Relaxed structures from a DFT study of Ag on Si's site in Si3N4 (P63/m)

They can include metastable forms and reference structures, such as a clean host or a free molecule. Learned potentials proposed many of the starting structures, and made any amorphous part.

A periodic cell (AgN96Si71, charge -3), relaxed in DD-r2SCAN (24.8% exact exchange):
168
Lattice="0 -13.1054 0 11.3496 -6.5527 0 -3.7832 6.5527 11.5686" pbc="T T T"
N 5.098 -8.751 0.344
N -0.078 -8.738 0.624
N 8.534 -15.235 0.744
Si 5.36 -14.63 0.726
Si 9.945 -14.247 0.719
N 5.257 -12.933 0.707
N 1.333 -11.176 0.716
N 8.945 -11.13 0.722
Si -0.213 -10.438 0.712
Si 7.344 -10.412 0.728
N 7.669 -8.724 0.734
Si 1.528 -8.077 0.716
Si 9.215 -8.048 0.727
Si 6.278 -7.698 0.672
N 1.366 -6.339 0.691
N 9.006 -6.332 0.722
N 5.158 -4.608 0.719
Si 3.577 -3.912 0.725
N 1.035 -2.235 0.693
N 3.777 -2.202 0.726
Si 2.391 -1.174 0.725
N 10.325 -17.459 2.169
Si 7.751 -15.763 2.18
N 6.167 -15.105 2.177
N 2.237 -13.392 2.166
N 9.936 -13.311 2.174
Si 5.152 -11.975 2.173
Si 2.201 -11.631 2.17
Si 9.758 -11.591 2.17
N 3.747 -11.189 2.175
N 6.586 -10.97 2.169
Ag 4.102 -8.987 2.174
N 2.078 -8.517 2.167
N 10.068 -8.471 2.162
N 6.234 -6.765 2.167
Si 1.369 -5.446 2.168
Si 8.951 -5.388 2.167
Si 5.993 -5.073 2.168
N 0.003 -4.389 2.163
N 2.774 -4.421 2.17
N 7.569 -4.365 2.173
Si 0.246 -2.694 2.158
N 8.535 -15.235 3.618
Si 5.362 -14.63 3.628
Si 9.946 -14.247 3.629
N 5.258 -12.934 3.64
N 1.333 -11.178 3.623
N 8.942 -11.132 3.618
Si -0.212 -10.438 3.625
Si 7.342 -10.412 3.61
N 7.667 -8.724 3.591
Si 1.529 -8.077 3.619
Si 9.213 -8.048 3.598
N 1.367 -6.339 3.645
N 9.006 -6.331 3.61
N 5.159 -4.606 3.618
Si 3.577 -3.913 3.615
N 1.036 -2.235 3.621
N 3.778 -2.202 3.621
Si 2.392 -1.174 3.608
N -0.076 -8.738 3.716
Si 6.277 -7.699 3.662
N 5.102 -8.754 4.001
Si 2.212 -11.591 5.041
N 2.381 -0.216 5.047
Si 5.17 -11.956 5.053
N 6.597 -10.988 5.071
N 3.79 -10.933 5.111
Si 4.015 -9.206 5.101
N 2.402 -8.521 5.076
N -1.428 -6.746 5.076
N 6.291 -6.692 5.103
Si 1.368 -5.407 5.073
Si 8.942 -5.398 5.06
Si -1.596 -5.032 5.064
Si 6.01 -5.021 5.069
N -0.008 -4.375 5.081
N 2.775 -4.4 5.069
N 7.586 -4.34 5.057
Si 0.214 -2.679 5.054
Si 7.772 -2.643 5.067
N 6.181 -1.991 5.082
N -1.34 -1.942 5.059
N -1.02 2.166 5.076
N 8.576 -15.253 6.511
N 5.189 -12.904 6.514
N 1.369 -11.154 6.504
N 8.942 -11.13 6.52
Si -0.202 -10.444 6.507
Si 7.356 -10.446 6.503
N -0.003 -8.734 6.539
N 7.553 -8.739 6.488
Si 1.591 -8.07 6.512
Si 9.134 -8.066 6.487
Si -1.369 -7.695 6.514
Si 6.168 -7.703 6.495
N 1.397 -6.35 6.522
N 8.979 -6.347 6.502
N 5.159 -4.581 6.51
Si 3.577 -3.895 6.51
N 1.021 -2.172 6.48
N 3.779 -2.187 6.513
Si 5.359 -1.511 6.516
Si 2.407 -1.147 6.498
N 4.763 -8.688 6.605
N 0.002 -4.366 7.937
N 7.574 -4.366 7.936
Si 0.197 -2.653 7.912
Si 7.774 -2.659 7.948
N -1.389 -1.97 7.924
N 2.391 -0.205 7.939
Si -2.404 1.146 7.944
Si 2.204 1.506 7.947
Si 5.157 -11.954 7.953
N 3.783 -10.919 7.988
N 6.556 -10.943 7.952
Si 3.978 -9.205 8.002
N 2.393 -8.525 7.977
N -1.403 -6.751 7.961
N 6.173 -6.753 7.96
Si 1.372 -5.404 7.964
Si -1.58 -5.031 7.962
Si 5.991 -5.044 7.951
N 2.777 -4.399 7.954
N 6.196 -1.963 7.959
N -1.01 2.164 7.954
N 0.983 -2.135 9.307
Si 7.359 -10.443 9.398
N -0.012 -8.738 9.41
N 4.788 -8.699 9.436
N 7.562 -8.735 9.37
Si 1.569 -8.064 9.41
Si -1.376 -7.697 9.406
Si 6.192 -7.696 9.401
N 1.4 -6.351 9.404
N -2.415 -4.597 9.405
N 5.166 -4.574 9.389
Si 3.578 -3.896 9.403
N 3.779 -2.187 9.4
Si -2.195 -1.52 9.391
Si 5.36 -1.51 9.404
Si 2.391 -1.151 9.405
N -2.382 0.203 9.383
N 5.198 0.206 9.395
N 1.369 1.964 9.393
Si -0.207 2.659 9.4
N -2.762 4.381 9.385
Si 5.157 -11.951 10.84
N 6.546 -10.942 10.83
N 2.392 -8.547 10.844
N 6.14 -6.745 10.842
Si 5.974 -5.033 10.846
N 0.007 -4.378 10.805
N 2.815 -4.434 10.835
N 7.561 -4.374 10.808
Si 0.232 -2.65 10.81
Si 7.784 -2.679 10.825
N -1.382 -1.968 10.828
N 6.232 -1.94 10.832
N 2.511 -0.142 10.797
Si -2.414 1.145 10.833
Si 2.225 1.529 10.835
N -1.01 2.154 10.839
N 3.8 -10.895 10.86
Si 3.984 -9.196 10.867
N -1.409 -6.767 10.853
Si 1.386 -5.401 10.862
Si -1.573 -5.034 10.866

A periodic cell (AgN96Si71, charge -1, net moment 2 μB), relaxed in r2SCAN:
168
Lattice="0 -13.173 0 11.4081 -6.5865 0 -3.8027 6.5865 11.6245" pbc="T T T"
N 5.163 -4.639 0.626
N 8.623 -15.347 0.733
Si 5.392 -14.692 0.727
Si 10.032 -14.337 0.74
N 5.2 -12.968 0.729
N 1.373 -11.199 0.719
Si -0.214 -10.502 0.729
Si 7.389 -10.503 0.738
N 0.003 -8.79 0.736
N 4.822 -8.762 0.712
N 7.608 -8.79 0.711
Si 1.591 -8.105 0.724
Si 9.196 -8.106 0.725
Si 6.23 -7.745 0.704
N 1.404 -6.383 0.717
N 9.016 -6.38 0.729
Si 3.588 -3.919 0.704
N 1.01 -2.165 0.724
N 3.803 -2.197 0.722
Si 2.42 -1.158 0.728
N 8.967 -11.216 0.767
N 6.22 -6.802 2.147
Si 6.002 -5.071 2.089
N 2.684 -4.341 2.123
N 10.391 -17.58 2.184
Si 7.809 -15.84 2.188
N 6.232 -15.12 2.177
N 2.377 -13.367 2.171
N 10.03 -13.375 2.182
Si 5.183 -12.024 2.184
Si 9.806 -11.659 2.204
Si 2.218 -11.645 2.164
N 3.808 -10.978 2.162
N 6.584 -11.008 2.19
Si 4.015 -9.261 2.167
N 2.432 -8.551 2.173
N 10.033 -8.563 2.172
Si 1.353 -5.424 2.163
Si 8.979 -5.427 2.187
N -0.025 -4.388 2.192
N 7.603 -4.384 2.157
Si 0.208 -2.677 2.175
N 5.039 -4.517 3.294
N 8.62 -15.274 3.62
Si 5.375 -14.703 3.63
Si 10.048 -14.314 3.636
N 5.208 -12.968 3.638
N 1.402 -11.173 3.612
Si -0.188 -10.492 3.623
Si 7.397 -10.514 3.639
N 0.014 -8.775 3.635
N 4.823 -8.77 3.612
N 7.621 -8.81 3.594
Si 1.606 -8.093 3.631
Si 9.198 -8.113 3.624
Si 6.24 -7.761 3.603
N 1.421 -6.368 3.626
N 9.043 -6.392 3.626
Si 3.537 -3.869 3.572
N 1.002 -2.161 3.631
N 3.766 -2.153 3.634
Si 2.395 -1.127 3.631
N 8.974 -11.228 3.656
Si 5.184 -12.019 5.088
Si 2.219 -11.626 5.072
N 3.813 -10.966 5.08
N 6.586 -10.998 5.094
Si 4.033 -9.247 5.085
N 2.445 -8.539 5.086
N 6.305 -6.955 5.084
N -1.372 -6.787 5.094
Si 1.401 -5.419 5.086
Si 9.044 -5.444 5.083
Si -1.58 -5.071 5.099
Ag 5.883 -4.954 5.086
N 0.007 -4.388 5.09
N 2.793 -4.386 5.084
N 7.849 -4.281 5.09
Si 0.202 -2.671 5.083
Si 7.849 -2.609 5.09
N -1.388 -1.986 5.084
N 6.221 -1.983 5.086
N 2.356 -0.175 5.077
N -0.935 2.139 5.079
N 5.21 -12.969 6.538
N 1.401 -11.173 6.53
N 8.975 -11.227 6.544
Si -0.188 -10.491 6.534
Si 7.397 -10.513 6.548
N 0.014 -8.773 6.541
Si 1.606 -8.093 6.541
Si 9.198 -8.112 6.544
N 1.419 -6.368 6.545
N 9.044 -6.392 6.54
N 1.001 -2.162 6.534
N 3.767 -2.154 6.526
Si 5.376 -1.531 6.543
Si 2.396 -1.128 6.524
N 8.619 -15.272 6.56
N 4.823 -8.77 6.557
N 7.62 -8.809 6.581
Si 6.239 -7.761 6.565
Si -1.36 -7.725 6.553
Si 3.538 -3.87 6.595
N 5.042 -4.513 6.878
Si 5.185 -12.026 7.994
N 3.809 -10.98 7.994
N 6.587 -11.009 8
Si 4.015 -9.263 8.002
N 2.433 -8.55 7.998
N -1.382 -6.785 8.009
N 6.219 -6.801 8.021
Si 1.351 -5.424 8.007
Si -1.604 -5.07 8
N -0.027 -4.387 7.99
N 7.604 -4.383 8.02
N 2.684 -4.344 8.042
Si 0.207 -2.676 7.99
Si 7.811 -2.665 7.991
N -1.377 -1.977 7.997
N 6.233 -1.948 7.995
N 2.381 -0.197 7.982
Si -2.428 1.162 7.978
Si 2.219 1.525 7.973
N -1.019 2.184 7.972
Si 6.004 -5.069 8.083
N 0.001 -8.784 9.444
Si 1.591 -8.104 9.449
N -2.44 -4.626 9.45
N 1.01 -2.167 9.439
N 3.805 -2.204 9.435
Si -2.213 -1.517 9.443
Si 5.392 -1.523 9.445
Si 2.425 -1.165 9.425
N -2.392 0.208 9.436
N 5.205 0.202 9.449
N 1.372 1.974 9.405
Si -0.214 2.674 9.427
N -2.787 4.418 9.449
Si 7.389 -10.501 9.452
N 4.824 -8.766 9.457
N 7.607 -8.789 9.463
Si -1.379 -7.744 9.452
Si 6.228 -7.745 9.464
N 1.398 -6.382 9.454
N 5.164 -4.642 9.546
Si 3.589 -3.923 9.462
Si 2.209 1.508 10.842
Si 5.178 -12.021 10.9
N 3.799 -10.98 10.882
N 6.581 -11 10.903
Si 4.012 -9.264 10.906
N 2.431 -8.551 10.9
N -1.407 -6.792 10.902
N 6.212 -6.803 10.922
Si 1.374 -5.429 10.905
Si -1.595 -5.07 10.896
N -0.007 -4.389 10.89
N 2.769 -4.407 10.919
N 7.601 -4.392 10.923
Si 0.208 -2.672 10.889
Si 7.812 -2.675 10.899
N -1.377 -1.968 10.896
N 6.229 -1.969 10.898
N 2.408 -0.215 10.869
Si -2.425 1.157 10.889
N -1.03 2.182 10.87
Si 6.012 -5.08 10.956

A periodic cell (AgN96Si71, charge -2, net moment 1 μB), relaxed in r2SCAN:
168
Lattice="0 -13.173 0 11.4081 -6.5865 0 -3.8027 6.5865 11.6245" pbc="T T T"
N 5.064 -8.761 0.391
N -0.068 -8.784 0.648
N 8.585 -15.323 0.747
Si 5.39 -14.715 0.728
Si 9.997 -14.322 0.725
N 5.27 -13.002 0.713
N 1.341 -11.228 0.72
N 8.988 -11.194 0.728
Si -0.224 -10.493 0.715
Si 7.392 -10.475 0.727
N 7.69 -8.775 0.736
Si 1.54 -8.118 0.714
Si 9.251 -8.095 0.729
Si 6.303 -7.735 0.674
N 1.376 -6.376 0.701
N 9.042 -6.371 0.725
N 5.182 -4.636 0.722
Si 3.595 -3.936 0.727
N 1.037 -2.226 0.703
N 3.798 -2.216 0.729
Si 2.413 -1.18 0.721
N 10.377 -17.56 2.179
Si 7.795 -15.852 2.19
N 6.205 -15.179 2.187
N 2.301 -13.443 2.175
N 9.987 -13.38 2.185
Si 5.214 -12.066 2.183
Si 2.172 -11.699 2.179
Si 9.813 -11.653 2.181
N 3.765 -11.245 2.184
N 6.608 -11.021 2.179
Ag 4.091 -9.22 2.183
N 2.148 -8.55 2.178
N 10.104 -8.524 2.173
N 6.238 -6.811 2.178
Si 1.376 -5.467 2.179
Si 8.992 -5.423 2.177
Si 6.018 -5.102 2.179
N 0.003 -4.407 2.175
N 2.788 -4.444 2.18
N 7.603 -4.395 2.183
Si 0.24 -2.701 2.169
N 8.586 -15.323 3.636
Si 5.392 -14.716 3.646
Si 9.998 -14.322 3.645
N 1.341 -11.229 3.638
N 8.986 -11.196 3.634
Si -0.223 -10.492 3.642
Si 7.391 -10.475 3.632
N 7.689 -8.775 3.612
Si 1.541 -8.117 3.643
Si 9.25 -8.095 3.617
N 9.042 -6.371 3.629
N 5.183 -4.633 3.637
Si 3.595 -3.936 3.634
N 1.037 -2.226 3.632
N 3.8 -2.216 3.637
Si 2.414 -1.18 3.63
N 5.272 -13.003 3.654
N -0.066 -8.784 3.713
Si 6.302 -7.735 3.682
N 1.376 -6.376 3.657
N 5.066 -8.764 3.973
Si 5.193 -12.018 5.082
Si 2.221 -11.649 5.071
N 3.81 -10.982 5.118
N 6.619 -11.034 5.091
Si 4.033 -9.246 5.136
N 2.412 -8.568 5.1
N -1.432 -6.783 5.098
N 6.311 -6.737 5.129
Si 1.374 -5.435 5.096
Si 8.985 -5.43 5.086
Si -1.601 -5.061 5.089
Si 6.036 -5.051 5.096
N -0.007 -4.395 5.099
N 2.787 -4.424 5.092
N 7.621 -4.368 5.083
Si 0.214 -2.688 5.076
Si 7.813 -2.662 5.093
N -1.352 -1.957 5.082
N 6.217 -1.998 5.104
N 2.398 -0.212 5.071
N -1.027 2.174 5.098
N 8.621 -15.334 6.542
N 5.215 -12.971 6.543
N 1.375 -11.209 6.533
N 8.984 -11.191 6.547
Si -0.207 -10.499 6.539
Si 7.393 -10.5 6.536
N 7.594 -8.784 6.523
Si 1.594 -8.112 6.546
Si 9.184 -8.108 6.521
Si -1.379 -7.736 6.545
Si 6.208 -7.74 6.539
N 9.024 -6.381 6.535
N 5.182 -4.608 6.544
Si 3.593 -3.916 6.542
N 1.025 -2.179 6.51
N 3.799 -2.199 6.541
Si 5.388 -1.521 6.547
Si 2.421 -1.153 6.528
N -0.005 -8.781 6.565
N 4.795 -8.735 6.631
N 1.403 -6.384 6.551
Si 0.2 -2.666 7.949
Si 5.183 -12.016 7.992
N 3.802 -10.975 8.018
N 6.588 -11.001 7.99
Si 4 -9.253 8.039
N 2.408 -8.567 8.013
N -1.41 -6.786 7.998
N 6.204 -6.786 8.004
Si 1.378 -5.432 8
Si -1.59 -5.059 7.997
Si 6.02 -5.067 7.993
N 0.001 -4.388 7.979
N 2.789 -4.421 7.993
N 7.611 -4.388 7.98
Si 7.815 -2.673 7.988
N -1.393 -1.979 7.966
N 6.228 -1.973 7.996
N 2.404 -0.203 7.973
Si -2.419 1.152 7.985
Si 2.214 1.517 7.985
N -1.017 2.173 7.992
Si 7.395 -10.498 9.442
N 7.599 -8.781 9.422
Si -1.383 -7.737 9.448
N 1.406 -6.384 9.45
N -2.429 -4.619 9.449
N 5.187 -4.601 9.44
Si 3.595 -3.915 9.447
N 3.799 -2.199 9.444
N 0.996 -2.148 9.356
Si -2.21 -1.527 9.434
Si 5.39 -1.519 9.448
Si 2.41 -1.154 9.439
N -2.396 0.202 9.432
N 5.222 0.205 9.44
N 1.374 1.973 9.438
Si -0.21 2.672 9.445
N -2.778 4.407 9.434
N -0.011 -8.784 9.456
N 4.814 -8.746 9.48
Si 1.578 -8.107 9.454
Si 6.223 -7.737 9.451
N 2.512 -0.152 10.849
Si 5.18 -12.017 10.892
N 3.816 -10.956 10.91
N 6.579 -11.001 10.884
Si 4.007 -9.249 10.918
N 2.409 -8.587 10.897
N -1.411 -6.797 10.904
N 6.176 -6.782 10.899
Si 1.39 -5.429 10.909
Si -1.583 -5.06 10.911
Si 6.007 -5.061 10.899
N 0.007 -4.394 10.874
N 2.818 -4.446 10.892
N 7.601 -4.395 10.871
Si 0.23 -2.657 10.85
Si 7.823 -2.688 10.88
N -1.391 -1.981 10.881
N 6.259 -1.954 10.887
Si -2.427 1.15 10.887
Si 2.232 1.534 10.886
N -1.017 2.164 10.893

A periodic cell (AgN96Si71, charge -3), relaxed in r2SCAN:
168
Lattice="0 -13.173 0 11.4081 -6.5865 0 -3.8027 6.5865 11.6245" pbc="T T T"
N 5.131 -8.812 0.353
N -0.08 -8.783 0.625
N 8.577 -15.313 0.747
Si 5.388 -14.703 0.73
Si 9.995 -14.321 0.722
N 5.28 -12.998 0.712
N 1.34 -11.234 0.72
N 8.99 -11.187 0.725
Si -0.214 -10.493 0.716
Si 7.381 -10.466 0.731
N 7.709 -8.769 0.738
Si 1.533 -8.121 0.719
Si 9.263 -8.089 0.731
Si 6.309 -7.741 0.677
N 1.377 -6.373 0.696
N 9.053 -6.365 0.726
N 5.184 -4.633 0.722
Si 3.596 -3.932 0.728
N 1.042 -2.244 0.697
N 3.797 -2.212 0.729
Si 2.405 -1.178 0.729
N 10.379 -17.55 2.179
Si 7.79 -15.844 2.19
N 6.199 -15.18 2.188
N 2.256 -13.455 2.176
N 9.986 -13.379 2.184
Si 5.174 -12.03 2.183
Si 2.218 -11.684 2.18
Si 9.808 -11.65 2.181
N 3.769 -11.222 2.185
N 6.619 -11.027 2.179
Ag 4.111 -8.991 2.185
N 2.076 -8.579 2.178
N 10.122 -8.513 2.173
N 6.268 -6.8 2.178
Si 1.377 -5.473 2.179
Si 8.997 -5.415 2.177
Si 6.025 -5.099 2.179
N 0.003 -4.411 2.174
N 2.788 -4.444 2.18
N 7.608 -4.387 2.183
Si 0.248 -2.707 2.169
N 8.578 -15.313 3.635
Si 5.389 -14.703 3.645
Si 9.996 -14.32 3.646
N 1.34 -11.236 3.641
N 8.988 -11.189 3.635
Si -0.213 -10.492 3.642
Si 7.379 -10.466 3.627
N 7.707 -8.769 3.609
Si 1.535 -8.12 3.637
Si 9.261 -8.09 3.615
N 9.053 -6.364 3.628
N 5.185 -4.63 3.635
Si 3.596 -3.932 3.632
N 1.042 -2.244 3.638
N 3.799 -2.213 3.639
Si 2.406 -1.178 3.624
N 5.281 -12.999 3.655
N -0.078 -8.783 3.736
Si 6.308 -7.742 3.678
N 1.377 -6.373 3.661
N 5.135 -8.815 4.014
Si 5.196 -12.018 5.077
Si 2.222 -11.652 5.066
N 3.809 -10.989 5.136
N 6.632 -11.048 5.096
Si 4.036 -9.255 5.122
N 2.416 -8.565 5.099
N -1.437 -6.78 5.1
N 6.317 -6.729 5.127
Si 1.376 -5.435 5.096
Si 8.988 -5.427 5.085
Si -1.604 -5.057 5.088
Si 6.04 -5.048 5.093
N -0.007 -4.398 5.104
N 2.79 -4.424 5.093
N 7.625 -4.363 5.082
Si 0.217 -2.692 5.078
Si 7.811 -2.657 5.091
N -1.345 -1.952 5.083
N 6.214 -1.999 5.106
N 2.392 -0.217 5.072
N -1.025 2.176 5.101
N 8.621 -15.331 6.542
N 5.216 -12.971 6.546
N 1.375 -11.212 6.535
Si -0.203 -10.498 6.539
Si 7.394 -10.502 6.534
N 7.592 -8.784 6.519
Si 1.6 -8.112 6.543
Si 9.182 -8.108 6.519
Si -1.376 -7.735 6.545
Si 6.2 -7.744 6.527
N 9.025 -6.381 6.534
N 5.185 -4.606 6.542
Si 3.595 -3.916 6.542
N 1.027 -2.184 6.512
N 3.799 -2.199 6.545
Si 5.387 -1.519 6.547
Si 2.42 -1.153 6.529
N 8.988 -11.187 6.551
N -0.002 -8.78 6.57
N 4.787 -8.734 6.634
N 1.405 -6.383 6.553
Si 5.184 -12.016 7.991
N 3.802 -10.976 8.026
N 6.589 -11.001 7.991
Si 3.999 -9.253 8.039
N 2.406 -8.569 8.016
N -1.41 -6.786 7.999
N 6.204 -6.788 7.998
Si 1.379 -5.432 8.001
Si -1.588 -5.058 8
Si 6.022 -5.07 7.99
N 0.002 -4.388 7.976
N 2.792 -4.423 7.992
N 7.613 -4.389 7.975
Si 0.199 -2.666 7.951
Si 7.815 -2.673 7.986
N -1.394 -1.979 7.963
N 6.229 -1.973 7.997
N 2.403 -0.207 7.977
Si -2.416 1.151 7.983
Si 2.215 1.514 7.986
N -1.015 2.174 7.993
Si 7.397 -10.497 9.443
N 7.601 -8.78 9.415
Si 6.223 -7.736 9.447
N 1.407 -6.384 9.449
N -2.428 -4.621 9.45
N 5.193 -4.597 9.434
Si 3.597 -3.917 9.448
N 3.799 -2.199 9.446
N 0.989 -2.147 9.355
Si -2.205 -1.528 9.436
N -2.393 0.203 9.429
N 5.224 0.206 9.441
N 1.376 1.973 9.439
Si -0.208 2.672 9.445
N -2.775 4.404 9.43
N -0.011 -8.784 9.455
N 4.813 -8.744 9.481
Si 1.578 -8.106 9.455
Si -1.383 -7.737 9.451
Si 5.388 -1.518 9.45
Si 2.403 -1.158 9.45
Si 5.184 -12.013 10.893
N 3.819 -10.952 10.913
N 6.58 -11 10.882
Si 4.004 -9.244 10.919
N 2.405 -8.589 10.897
N -1.417 -6.802 10.905
N 6.171 -6.779 10.894
Si 1.392 -5.429 10.914
Si -1.582 -5.061 10.918
Si 6.005 -5.059 10.899
N 2.83 -4.46 10.887
N 0.006 -4.401 10.858
N 7.601 -4.397 10.862
Si 0.233 -2.665 10.866
Si 7.825 -2.692 10.878
N -1.388 -1.978 10.882
N 6.266 -1.949 10.885
N 2.519 -0.145 10.851
Si -2.425 1.15 10.886
Si 2.236 1.536 10.887
N -1.015 2.164 10.892
